Relaxed structures: P-3m1 Ba3MgNb2O9(11-20) on Fm-3m ZrO2(110)

1 cell of Ba3MgNb2O9(11-20) on 4 of ZrO2(110), with [0001] along [1-10]; the film is strained by +1.8% and +1.6% in the plane and −0.8% along its normal. The learned potential PET-MAD placed the film on the substrate, for up to three pairs of terminations. DFT then relaxed up to 6 Å on each side of the interface, with the rest of the substrate held and the rest of the film rigid, and the same atoms of each slab alone.

The interface (21 Ba, 7 Mg, 14 Nb, 151 O and 44 Zr atoms), relaxed in r2SCAN+rVV10:
237
Lattice="7.1852 0 0 0 10.1614 0 0 0 53.76" pbc="T T F"
O 1.797 1.227 7.179
O 5.389 1.227 7.179
O 1.796 3.863 7.178
O 5.388 3.863 7.178
O 1.797 6.308 7.179
O 5.389 6.308 7.179
O 1.796 8.944 7.178
O 5.388 8.944 7.178
Zr 0.001 5.079 7.442
Zr 3.593 5.079 7.442
Zr 0.001 10.16 7.442
Zr 3.593 10.16 7.442
Zr 1.798 2.539 8.832
Zr 5.391 2.539 8.832
Zr 1.798 7.62 8.832
Zr 5.391 7.62 8.832
O 0.001 1.272 9.015
O 3.593 1.272 9.015
O 0.002 3.796 9.014
O 3.594 3.796 9.014
O 0.001 6.353 9.015
O 3.593 6.353 9.015
O 0.002 8.877 9.014
O 3.594 8.877 9.014
O 1.797 1.271 10.809
O 5.39 1.271 10.809
O 1.797 3.819 10.809
O 5.389 3.819 10.809
O 1.797 6.352 10.809
O 5.39 6.352 10.809
O 1.797 8.9 10.809
O 5.389 8.9 10.809
Zr 0 0 10.882
Zr 3.592 0 10.882
Zr 0 5.081 10.882
Zr 3.592 5.081 10.882
O 0 1.27 12.597
O 3.593 1.27 12.597
Zr 1.796 2.54 12.597
Zr 5.389 2.54 12.597
O 0 3.811 12.597
O 3.593 3.811 12.597
O 0 6.351 12.597
O 3.593 6.351 12.597
Zr 1.796 7.621 12.597
Zr 5.389 7.621 12.597
O 0 8.891 12.597
O 3.593 8.891 12.597
Zr 0 0 14.394
Zr 3.593 0 14.394
O 1.796 1.27 14.394
O 5.389 1.27 14.394
O 1.796 3.811 14.394
O 5.389 3.811 14.394
Zr 0 5.081 14.394
Zr 3.593 5.081 14.394
O 1.796 6.351 14.394
O 5.389 6.351 14.394
O 1.796 8.891 14.394
O 5.389 8.891 14.394
O 0 1.27 16.19
O 3.593 1.27 16.19
Zr 1.796 2.54 16.19
Zr 5.389 2.54 16.19
O 0 3.811 16.19
O 3.593 3.811 16.19
O 0 6.351 16.19
O 3.593 6.351 16.19
Zr 1.796 7.621 16.19
Zr 5.389 7.621 16.19
O 0 8.891 16.19
O 3.593 8.891 16.19
Zr 0 0 17.986
Zr 3.593 0 17.986
O 1.796 1.27 17.986
O 5.389 1.27 17.986
O 1.796 3.811 17.986
O 5.389 3.811 17.986
Zr 0 5.081 17.986
Zr 3.593 5.081 17.986
O 1.796 6.351 17.986
O 5.389 6.351 17.986
O 1.796 8.891 17.986
O 5.389 8.891 17.986
O 0 1.27 19.783
O 3.593 1.27 19.783
Zr 1.796 2.54 19.783
Zr 5.389 2.54 19.783
O 0 3.811 19.783
O 3.593 3.811 19.783
O 0 6.351 19.783
O 3.593 6.351 19.783
Zr 1.796 7.621 19.783
Zr 5.389 7.621 19.783
O 0 8.891 19.783
O 3.593 8.891 19.783
O 5.4 1.099 21.351
Zr 3.696 0.013 21.492
O 1.725 3.73 21.511
O 5.311 6.263 21.503
O 1.768 8.783 21.511
Zr 0.009 10.141 21.515
O 1.878 1.166 21.619
Zr 3.597 5.033 21.592
O 5.495 8.79 21.611
Zr 7.123 5.079 21.727
O 5.403 3.724 21.812
O 1.82 6.228 21.822
O 7.084 1.304 23.225
O 3.6 8.949 23.19
Zr 1.776 2.44 23.262
O 3.872 1.371 23.393
Zr 1.927 7.725 23.435
Zr 5.437 7.782 23.422
O 0.149 8.897 23.402
O 3.277 3.882 23.504
O 6.739 6.237 23.542
O 0.217 3.828 23.694
O 3.791 6.479 23.733
Zr 5.499 2.695 23.802
Zr 0.182 0.083 25.017
Zr 3.639 0.059 24.976
O 1.827 1.381 24.977
O 1.555 6.377 25.021
O 5.412 9.135 25.03
O 2.074 8.949 25.102
O 5.186 4.202 25.189
Zr 3.133 5.123 25.174
O 5.892 1.524 25.473
Zr 7.006 5.2 25.503
O 1.457 4.206 26.309
O 6.293 6.997 26.394
O 3.69 0.618 26.93
O 3.748 5.771 26.94
O 0.871 9.849 27.023
O 6.319 4.892 27.738
Ba 1.589 7.042 27.886
Nb 5.202 6.719 27.963
Ba 4.038 3.361 28.053
Mg 0.502 3.562 28.125
O 4.03 8.217 28.086
Nb 2.281 0.293 28.189
Ba 5.879 10.13 28.189
O 1.54 1.935 28.391
O 6.409 7.483 29.29
O 6.181 2.536 29.49
O 1.647 4.442 29.497
O 3.794 0.908 29.605
O 4.14 5.8 29.59
O 1.619 9.329 29.559
O 6.214 0.091 30.914
Ba 6.378 5.131 30.935
Nb 2.709 5.161 30.919
Mg 0.351 8.49 30.925
Ba 3.915 8.506 30.926
Nb 5.174 1.755 30.961
O 3.918 3.386 30.983
O 1.682 6.779 30.952
Ba 1.514 1.808 31.078
O 6.288 2.555 32.34
O 1.617 4.31 32.338
O 3.953 0.893 32.372
O 3.954 5.974 32.373
O 6.287 7.642 32.409
O 1.618 9.39 32.407
Nb 2.668 0.045 33.801
Ba 6.345 0.041 33.801
O 1.618 1.667 33.803
Mg 0.36 3.434 33.802
Ba 3.953 3.434 33.802
O 6.29 5.2 33.799
Ba 1.56 6.827 33.803
Nb 5.237 6.821 33.802
O 3.951 8.514 33.801
O 3.954 0.893 35.231
O 3.953 5.974 35.23
O 6.288 7.636 35.199
O 1.617 9.391 35.196
O 6.287 2.561 35.267
O 1.618 4.309 35.265
O 6.29 0.119 36.657
Ba 1.56 1.746 36.661
Nb 5.237 1.74 36.66
O 3.951 3.433 36.66
Nb 2.668 5.126 36.659
Ba 6.345 5.122 36.659
O 1.618 6.748 36.661
Mg 0.36 8.515 36.66
Ba 3.953 8.514 36.66
O 3.953 0.893 38.087
O 6.288 2.555 38.056
O 1.617 4.31 38.054
O 3.954 5.974 38.089
O 6.287 7.642 38.125
O 1.618 9.39 38.123
Nb 2.668 0.045 39.517
Ba 6.345 0.041 39.517
O 1.618 1.667 39.518
Mg 0.36 3.434 39.518
Ba 3.953 3.434 39.518
O 6.29 5.2 39.515
Ba 1.56 6.827 39.518
Nb 5.237 6.821 39.517
O 3.951 8.514 39.517
O 3.954 0.893 40.947
O 3.953 5.974 40.945
O 6.288 7.636 40.914
O 1.617 9.391 40.912
O 6.287 2.561 40.983
O 1.618 4.309 40.981
Ba 6.344 5.088 42.283
O 6.271 0.08 42.384
Ba 1.542 1.701 42.357
Nb 5.2 1.664 42.388
O 3.948 3.469 42.358
Nb 2.697 5.144 42.386
O 1.674 6.779 42.367
Mg 0.415 8.553 42.389
Ba 3.921 8.554 42.427
O 3.861 0.99 43.664
O 6.21 2.499 43.835
O 1.618 4.361 43.827
O 6.437 7.524 43.756
O 3.925 5.853 43.889
O 1.667 9.445 43.863
Mg 0.287 3.479 44.931
Ba 3.975 3.361 45.105
Nb 5.409 6.841 45.139
O 4.068 8.247 45.203
O 1.472 1.874 45.319
O 6.176 4.983 45.297
Ba 1.639 7.137 45.27
Nb 2.55 0.283 45.42
Ba 6.263 10.082 45.593
O 4.052 0.981 46.309
O 6.395 7.506 46.503
O 1.596 9.438 46.575

The strained slab of P-3m1 Ba3MgNb2O9(11-20) alone (21 Ba, 7 Mg, 14 Nb and 63 O atoms), relaxed in r2SCAN+rVV10:
105
Lattice="7.1852 0 0 0 10.1614 0 0 0 33.6" pbc="T T F"
O 1.617 9.429 6.881
O 6.417 7.505 6.983
O 4.046 0.979 7.158
Ba 6.258 10.088 7.912
Nb 2.551 0.277 8.045
O 1.462 1.864 8.147
O 6.157 4.97 8.158
Ba 1.644 7.128 8.217
Ba 3.959 3.364 8.349
Nb 5.419 6.835 8.332
O 4.076 8.245 8.264
Mg 0.281 3.474 8.533
O 6.206 2.495 9.629
O 1.614 4.357 9.634
O 3.93 5.851 9.587
O 1.663 9.433 9.599
O 6.441 7.507 9.725
O 3.861 0.974 9.797
Ba 3.919 8.544 11.037
O 6.267 0.071 11.066
Ba 1.545 1.691 11.108
Nb 5.197 1.657 11.078
O 3.942 3.456 11.102
Nb 2.696 5.136 11.084
O 1.676 6.773 11.095
Mg 0.414 8.544 11.083
Ba 6.339 5.075 11.178
O 3.949 0.884 12.512
O 6.284 2.546 12.481
O 1.613 4.301 12.479
O 3.95 5.965 12.514
O 6.284 7.632 12.549
O 1.614 9.381 12.547
Nb 2.665 0.036 13.942
Ba 6.341 0.032 13.941
O 1.614 1.658 13.943
Mg 0.357 3.425 13.942
Ba 3.949 3.425 13.943
O 6.286 5.191 13.94
Ba 1.557 6.818 13.943
Nb 5.234 6.812 13.942
O 3.948 8.505 13.942
O 6.284 7.627 15.339
O 1.613 9.382 15.336
O 3.95 0.884 15.371
O 6.284 2.552 15.407
O 1.614 4.3 15.405
O 3.949 5.965 15.37
O 6.286 0.11 16.798
Ba 1.557 1.737 16.801
Nb 5.234 1.731 16.8
O 3.948 3.424 16.8
Nb 2.665 5.117 16.8
Ba 6.341 5.113 16.799
O 1.614 6.739 16.801
Mg 0.357 8.506 16.8
Ba 3.949 8.505 16.8
O 3.949 0.884 18.228
O 6.284 2.546 18.197
O 1.613 4.301 18.194
O 3.95 5.965 18.229
O 6.284 7.632 18.265
O 1.614 9.381 18.263
Nb 2.665 0.036 19.658
Ba 6.341 0.032 19.657
O 1.614 1.658 19.659
Mg 0.357 3.425 19.658
Ba 3.949 3.425 19.659
O 6.286 5.191 19.655
Ba 1.557 6.818 19.659
Nb 5.234 6.812 19.658
O 3.948 8.505 19.658
O 3.95 0.884 21.087
O 6.284 2.552 21.123
O 1.614 4.3 21.121
O 3.949 5.965 21.086
O 6.284 7.627 21.055
O 1.613 9.382 21.052
Ba 6.34 5.079 22.424
O 6.268 0.071 22.524
Ba 1.539 1.692 22.497
Nb 5.197 1.655 22.529
O 3.944 3.46 22.499
Nb 2.694 5.135 22.527
O 1.671 6.77 22.508
Mg 0.412 8.544 22.53
Ba 3.917 8.544 22.568
O 3.857 0.981 23.804
O 6.433 7.515 23.896
O 6.207 2.49 23.976
O 1.614 4.352 23.968
O 3.921 5.844 24.03
O 1.664 9.436 24.004
Mg 0.283 3.47 25.071
Ba 3.971 3.352 25.245
Nb 5.406 6.832 25.279
O 4.065 8.238 25.343
O 6.173 4.974 25.438
Ba 1.636 7.128 25.41
O 1.468 1.865 25.459
Nb 2.547 0.274 25.56
Ba 6.259 10.073 25.734
O 4.049 0.972 26.449
O 6.391 7.497 26.643
O 1.592 9.429 26.716
